Relaxed structures: Im-3m Na(110) on Pm-3m LaMg(110)

11 cells of Na(110) on 6 of LaMg(110), with [1-1-3] along [1-11]; the film is strained by −1.0% and −1.0% in the plane and +1.1% along its normal. The learned potential PET-MAD placed the film on the substrate, for up to three pairs of terminations. DFT then relaxed up to 6 Å on each side of the interface, with the rest of the substrate held and the rest of the film rigid, and the same atoms of each slab alone.

The interface (La30Mg30Na44), relaxed in r2SCAN+rVV10:
104
Lattice="3.9634 5.6052 0 -15.8538 11.2103 0 0 0 36" pbc="T T F"
Mg -1.983 2.794 6.526
La -3.965 5.597 6.52
La -0.001 5.597 6.52
Mg -9.91 8.399 6.526
Mg -5.946 8.399 6.526
Mg -1.983 8.399 6.526
La -11.892 11.202 6.52
La -7.928 11.202 6.52
La -3.965 11.202 6.52
Mg -13.873 14.004 6.526
Mg -9.91 14.004 6.526
La -11.892 16.807 6.52
La -3.965 2.804 9.235
La -0.001 2.804 9.235
Mg -5.942 5.608 9.203
Mg -1.978 5.608 9.203
Mg 1.985 5.608 9.203
La -11.892 8.409 9.235
La -7.928 8.409 9.235
La -3.965 8.409 9.235
Mg -13.868 11.213 9.203
Mg -9.905 11.213 9.203
Mg -5.942 11.213 9.203
La -11.892 14.015 9.235
La 0 0 12.018
Mg -1.982 2.803 12.018
Mg 1.982 2.803 12.018
La -7.927 5.605 12.018
La -3.964 5.605 12.018
La 0 5.605 12.018
Mg -9.909 8.408 12.018
Mg -5.945 8.408 12.018
Mg -1.982 8.408 12.018
La -11.89 11.21 12.018
La -7.927 11.21 12.018
Mg -9.909 14.013 12.018
Mg -1.985 5.611 14.715
Mg -13.88 11.215 14.71
Mg -5.922 11.232 14.697
La -3.971 2.812 14.805
Mg -5.956 5.627 14.802
Mg 1.985 5.602 14.808
La -7.91 8.433 14.781
Mg -9.925 11.218 14.826
La -11.904 14.017 14.786
La -0.022 2.798 14.866
La -11.891 8.41 14.856
La -3.948 8.421 14.866
La -7.816 11.409 17.44
La -0.066 5.451 17.451
La -3.906 5.767 17.451
La -12.012 10.996 17.478
La -4.077 11.071 17.469
La -15.742 11.35 17.495
Mg -9.621 8.546 17.65
Mg -2.233 2.729 17.702
Mg -6.161 8.334 17.679
Mg -1.758 8.482 17.72
Mg -10.18 13.857 17.66
Mg -13.667 14.094 17.681
Na -3.759 8.307 20.437
Na -0.513 2.965 20.488
Na -3.786 4.339 20.718
Na 2.472 5.137 20.718
Na -0.746 6.693 20.748
Na -10.473 7.725 20.656
Na -6.865 9.751 20.669
Na -9.992 11.328 20.656
Na -13.205 12.794 20.691
Na -9.876 14.95 20.698
Na -6.862 6.253 20.76
Na -2.545 2.053 23.592
Na -8.631 8.734 23.649
Na -1.862 9.219 23.617
Na -11.883 10.249 23.599
Na -5.054 10.805 23.558
Na -15.169 11.742 23.554
Na -8.308 12.32 23.645
Na 0.985 4.065 23.68
Na -2.211 5.618 23.688
Na -5.335 7.246 23.685
Na -11.57 13.817 23.691
Na -0.742 3.109 26.637
Na -3.985 4.638 26.637
Na 2.861 5.147 26.637
Na -7.228 6.167 26.637
Na -0.382 6.676 26.637
Na -10.471 7.695 26.637
Na -3.625 8.205 26.637
Na -6.868 9.734 26.637
Na -10.111 11.262 26.637
Na -13.353 12.791 26.637
Na -9.75 14.829 26.637
Na -2.544 2.094 29.626
Na 1.059 4.132 29.626
Na -2.183 5.661 29.626
Na -5.426 7.19 29.626
Na -8.669 8.719 29.626
Na -1.823 9.228 29.626
Na -11.912 10.247 29.626
Na -5.066 10.757 29.626
Na -15.155 11.776 29.626
Na -8.309 12.285 29.626
Na -11.552 13.814 29.626

The strained slab of Im-3m Na(110) alone (Na44), relaxed in r2SCAN+rVV10:
44
Lattice="3.9634 5.6052 0 -15.8538 11.2103 0 0 0 22.4" pbc="T T F"
Na -0.741 3.115 6.716
Na -3.984 4.644 6.716
Na 2.862 5.154 6.716
Na -7.227 6.173 6.716
Na -0.381 6.682 6.716
Na -10.47 7.702 6.716
Na -3.624 8.211 6.716
Na -6.867 9.74 6.716
Na -10.109 11.268 6.716
Na -13.352 12.797 6.716
Na -9.749 14.835 6.716
Na -2.543 2.096 9.707
Na 1.06 4.135 9.707
Na -2.182 5.663 9.707
Na -5.425 7.192 9.707
Na -8.668 8.721 9.707
Na -1.822 9.23 9.707
Na -11.911 10.249 9.707
Na -5.065 10.759 9.707
Na -15.154 11.778 9.707
Na -8.308 12.288 9.707
Na -11.551 13.816 9.707
Na -0.74 3.11 12.695
Na -3.983 4.639 12.695
Na 2.863 5.148 12.695
Na -7.226 6.168 12.695
Na -0.38 6.677 12.695
Na -10.469 7.696 12.695
Na -3.623 8.206 12.695
Na -6.865 9.735 12.695
Na -10.108 11.263 12.695
Na -13.351 12.792 12.695
Na -9.748 14.83 12.695
Na -2.542 2.095 15.684
Na 1.062 4.133 15.684
Na -2.181 5.662 15.684
Na -5.424 7.191 15.684
Na -8.667 8.719 15.684
Na -1.821 9.229 15.684
Na -11.91 10.248 15.684
Na -5.064 10.758 15.684
Na -15.153 11.777 15.684
Na -8.307 12.286 15.684
Na -11.549 13.815 15.684
